Relaxed structures: amorphous Zr50Pb39Ti11 oxide

A learned potential made each cell by melting and quenching, and DFT then relaxed it at 0 K.

A cell of the glass, with its volume free (O61Pb15Ti4Zr19), relaxed in r2SCAN+rVV10:
99
Lattice="11.438 0 0 0 11.438 0 0 0 11.438" pbc="T T T"
O 7.741 0.863 0.085
Ti 10.577 9.147 0.088
Zr 2.836 2.764 0.16
O 7.865 4.394 0.268
O 2.753 0.392 0.401
Pb 3.164 9.381 0.403
Zr 9.412 5.841 0.557
Pb 5.532 0.801 0.879
Zr 5.816 4.375 0.94
Zr 8.712 2.571 0.994
Zr 0.694 0.519 1.103
O 10.353 4.091 1.146
O 5.651 6.596 1.072
Pb 7.568 9.971 1.134
Pb 2.307 5.898 1.28
O 10.621 7.432 1.272
O 3.774 4.184 1.391
O 10.339 1.338 1.706
O 1.575 2.252 1.777
O 6.642 2.568 1.782
O 9.768 9.762 1.803
O 8.723 6.059 2.499
O 1.055 10.515 2.453
O 7.593 0.312 2.879
O 6.373 4.83 2.898
Pb 11.301 3.425 2.992
Zr 9.56 7.939 3.025
Zr 6.183 6.822 3.108
O 7.611 8.432 3.053
O 8.743 3.153 3.2
O 1.868 5.168 3.317
Pb 9.668 0.073 3.593
Zr 7.046 2.086 3.837
Pb 2.956 2.97 3.9
O 4.425 7.096 3.896
O 1.98 8.165 4.019
Ti 1.105 9.708 4.068
Zr 8.472 5.024 4.349
O 10.762 9.114 4.421
O 5.191 2.275 4.528
O 9.773 6.733 4.705
Zr 2.703 6.416 4.813
O 7.1 6.336 4.915
O 1.745 11.048 5.067
O 3.847 4.629 5.248
O 8.073 0.957 5.405
O 7.179 3.632 5.398
O 1.251 2.793 5.718
O 9.868 4.161 5.698
O 0.798 6.066 5.874
Ti 5.28 3.76 5.975
Pb 3.889 0.173 6.108
Zr 10.801 7.757 6.172
Pb 7.356 10.371 6.431
Pb 0.389 0.774 6.516
Zr 0.239 4.231 6.623
O 3.312 6.869 6.776
Pb 5.913 7.201 6.787
O 0.969 8.788 6.846
Pb 8.623 2.551 6.891
O 9.354 8.989 7.135
O 4.537 2.599 7.159
O 4.15 9.594 7.237
O 5.715 5.005 7.317
O 2.183 0.35 7.72
O 5.8 0.195 7.805
O 10.309 6.666 7.865
Zr 2.587 8.42 7.916
O 10.977 2.75 8.039
O 0.89 4.804 8.513
Pb 3.61 5.35 8.678
O 7.377 6.967 8.701
O 7.163 9.563 8.805
Zr 5.121 1.866 8.966
O 4.697 7.645 9.03
Zr 8.862 8.299 9.006
Zr 5.166 9.91 9.022
O 6.986 2.397 9.122
Pb 7.649 4.623 9.165
Ti 0.112 6.416 9.199
O 1.823 7.122 9.32
Pb 8.644 0.698 9.553
O 3.052 2.263 9.567
O 2.859 9.733 9.618
Zr 2.308 0.338 9.718
Zr 11.389 3.365 9.943
O 4.523 0.176 9.973
O 10.729 7.93 10.08
O 5.679 5.209 10.327
O 10.507 5.284 10.286
O 9.604 2.547 10.529
O 0.796 1.548 10.609
Zr 6.106 7.222 10.554
O 9.184 9.82 10.562
O 5.357 9.143 11.045
O 1.602 4.238 11.105
O 8.137 7.266 11.086
O 4.985 2.641 11.169
O 0.492 10.312 11.196

A cell of the glass, with its volume free (O62Pb14Ti5Zr19), relaxed in r2SCAN+rVV10:
100
Lattice="11.5411 0 0 0 11.5411 0 0 0 11.5411" pbc="T T T"
O 1.072 4.963 0.116
O 10.68 9.898 0.253
Pb 5.772 9.653 0.385
O 2.464 8.508 0.483
O 1.251 2.482 0.619
Zr 1.231 10.005 0.822
Zr 4.145 1.142 1.294
O 8.272 0.104 1.389
O 11.332 0.476 1.64
Pb 4.393 6.796 1.553
O 2.437 11.464 1.687
Zr 1.494 4.046 1.948
O 8.857 8.659 1.863
O 5.744 2.057 2.144
Zr 9.784 10.45 2.118
O 5.066 11.085 2.261
O 3.118 5.045 2.506
O 0.288 9.526 2.606
Ti 1.248 1.061 2.698
O 2.884 2.284 2.675
Pb 9.278 3.255 2.723
O 6.345 7.349 2.769
Zr 6.817 0.43 2.897
O 0.475 5.441 3.109
O 0.312 2.742 3.239
O 8.872 6.233 3.335
Ti 7.93 7.854 3.321
O 3.515 7.416 3.535
O 7.363 10.057 3.53
O 8.454 1.522 3.829
Pb 3.451 9.659 3.765
Pb 4.597 3.399 3.917
O 10.095 11.008 4.083
O 1.208 0.161 4.218
Zr 2.189 6.054 4.259
O 10.01 8.334 4.448
Zr 10.552 6.336 4.47
O 9.877 4.121 4.719
Zr 0.169 9.691 4.67
O 6.154 0.491 4.846
O 0.887 7.602 4.807
O 2.62 4.084 4.994
O 7.545 8.112 5.233
Ti 9.15 0.606 5.305
Zr 0.244 3.312 5.271
Zr 6.588 10.04 5.471
O 4.703 9.159 5.617
O 0.503 5.248 5.746
Pb 5.459 6.87 5.829
O 1.988 9.63 5.822
O 10.598 1.508 5.893
O 4.742 2.564 6.222
O 2.943 6.444 6.164
O 8.426 10.604 6.214
Pb 2.588 0.516 6.325
O 7.915 1.852 6.43
O 9.819 6.474 6.434
Pb 8.464 4.122 6.517
Zr 9.25 8.552 6.493
O 10.885 9.674 6.54
Ti 6.128 1.424 6.708
Ti 1.944 7.949 6.684
O 1.404 2.581 6.762
Zr 3.146 4.182 7.11
O 5.83 11.153 7.141
O 10.544 3.656 7.302
O 6.3 8.492 7.398
O 4.789 5.171 7.649
O 0.885 0.164 7.682
O 0.581 7.476 7.749
Zr 11.331 5.592 7.809
Zr 4.545 9.681 7.943
Zr 11.301 1.753 7.972
O 3.047 8.344 8.109
O 1.678 4.889 8.467
O 9.016 8.419 8.468
O 3.566 11.365 8.545
O 6.077 1.818 8.577
O 3.373 2.88 8.719
Pb 11.526 10.056 8.88
Zr 7.137 8.302 9.24
O 10.298 0.595 9.387
Zr 4.447 1.28 9.548
O 10.339 5.501 9.462
O 0.587 2.58 9.65
Pb 5.631 4.721 9.688
O 5.313 9.273 9.691
O 6.802 6.595 10.043
Pb 2.161 7.045 10.156
Zr 2.248 3.659 10.337
Pb 8.15 0.721 10.616
O 3.568 5.282 10.561
O 7.83 9.571 10.75
O 1.167 11.254 10.755
O 5.184 0.258 11.194
Zr 11.451 1.283 11.174
O 3.683 2.382 11.192
Pb 9.491 8.1 11.326
O 9.725 2.373 11.448
Pb 10.232 4.715 11.418

A cell of the glass, with its volume free (O61Pb15Ti4Zr19), relaxed in r2SCAN+rVV10:
99
Lattice="11.5383 0 0 0 11.5383 0 0 0 11.5383" pbc="T T T"
Pb 8.632 2.541 0.078
O 11.502 6.001 0.228
Zr 10.392 7.799 0.266
O 8.054 8.837 0.307
O 4.437 4.813 0.353
Zr 1.71 1.658 0.579
O 1.867 10.997 0.745
O 6.997 0.565 0.757
O 0.779 8.459 1.028
O 7.683 4.59 1.063
Zr 11.339 10.781 1.101
O 9.356 0.059 1.189
O 4.501 10.553 1.263
Zr 5.067 1.03 1.409
O 9.066 6.8 1.502
Pb 5.24 8.232 1.463
Zr 0.58 4.551 1.649
O 2.217 5.873 1.656
O 10.219 3.712 1.786
O 2.302 3.206 1.888
O 0.3 1.343 2.049
O 10.241 9.139 1.951
O 5.23 2.987 2.24
Zr 3.814 4.61 2.313
Ti 8.012 0.272 2.552
O 3.179 8.431 2.578
Zr 2.745 10.401 2.627
O 3.227 0.899 2.666
O 8.241 2.288 2.716
Zr 8.868 5.083 2.668
Zr 8.54 8.455 2.664
O 7.416 10.091 2.921
O 10.95 5.909 3.1
O 0.739 10.451 3.094
O 6.237 0.819 3.173
O 4.766 6.062 3.31
Pb 0.435 8.011 3.308
Zr 10.414 2.243 3.388
Ti 6.582 2.738 3.518
O 0.637 3.662 3.624
O 7.06 4.566 3.693
O 9.405 0.414 3.892
Zr 2.096 2.127 3.93
O 8.155 6.885 3.956
O 3.35 3.76 4.264
O 9.593 3.854 4.432
O 9.761 8.798 4.368
Zr 6.312 6.189 4.726
Pb 3.48 7.723 4.703
O 5.683 8.151 4.659
O 3.28 10.127 4.653
O 0.252 1.497 4.773
Pb 5.869 10.442 4.993
Pb 11.017 10.9 5.124
Pb 11.307 4.994 5.15
O 6.229 2.479 5.27
O 3.039 1.374 5.576
Zr 8.86 7.975 5.966
Pb 4.299 3.257 6.255
O 5.295 5.561 6.348
O 7.83 6.256 6.427
O 7.681 9.468 6.397
Pb 8.209 2.029 6.579
Pb 2.779 10.988 6.661
O 10.362 8.076 7.208
O 4.806 10.097 7.328
O 7.051 0.438 7.599
O 7 3.419 7.818
Zr 6.739 5.356 7.905
Zr 6.668 10.034 8.137
O 11.132 10.87 8.355
O 11.01 2.43 8.724
O 6.431 7.861 8.681
Pb 4.106 7.318 8.835
Zr 10.622 9.007 8.996
Pb 5.73 1.63 9.06
O 5.09 5.291 9.226
O 8.407 9.469 9.269
Ti 10.764 0.837 9.395
Pb 11.451 4.725 9.69
O 7.728 5.68 9.672
O 8.989 0.701 9.906
O 2.167 5.778 9.909
O 9.549 7.368 10.028
O 0.59 8.075 9.998
Pb 3.376 3.935 10.054
O 6.227 10.784 10.058
Ti 7.648 7.633 10.15
Pb 3.618 10.507 10.636
O 6.515 2.947 10.66
O 0.18 0.771 10.984
O 10.39 9.87 10.996
Zr 8.169 10.731 11.032
O 3.657 8.141 11.098
Zr 6.371 4.949 11.158
O 0.924 3.466 11.346
O 6.325 7.007 11.28
Zr 1.886 7.143 11.439
O 3.7 1.441 11.456
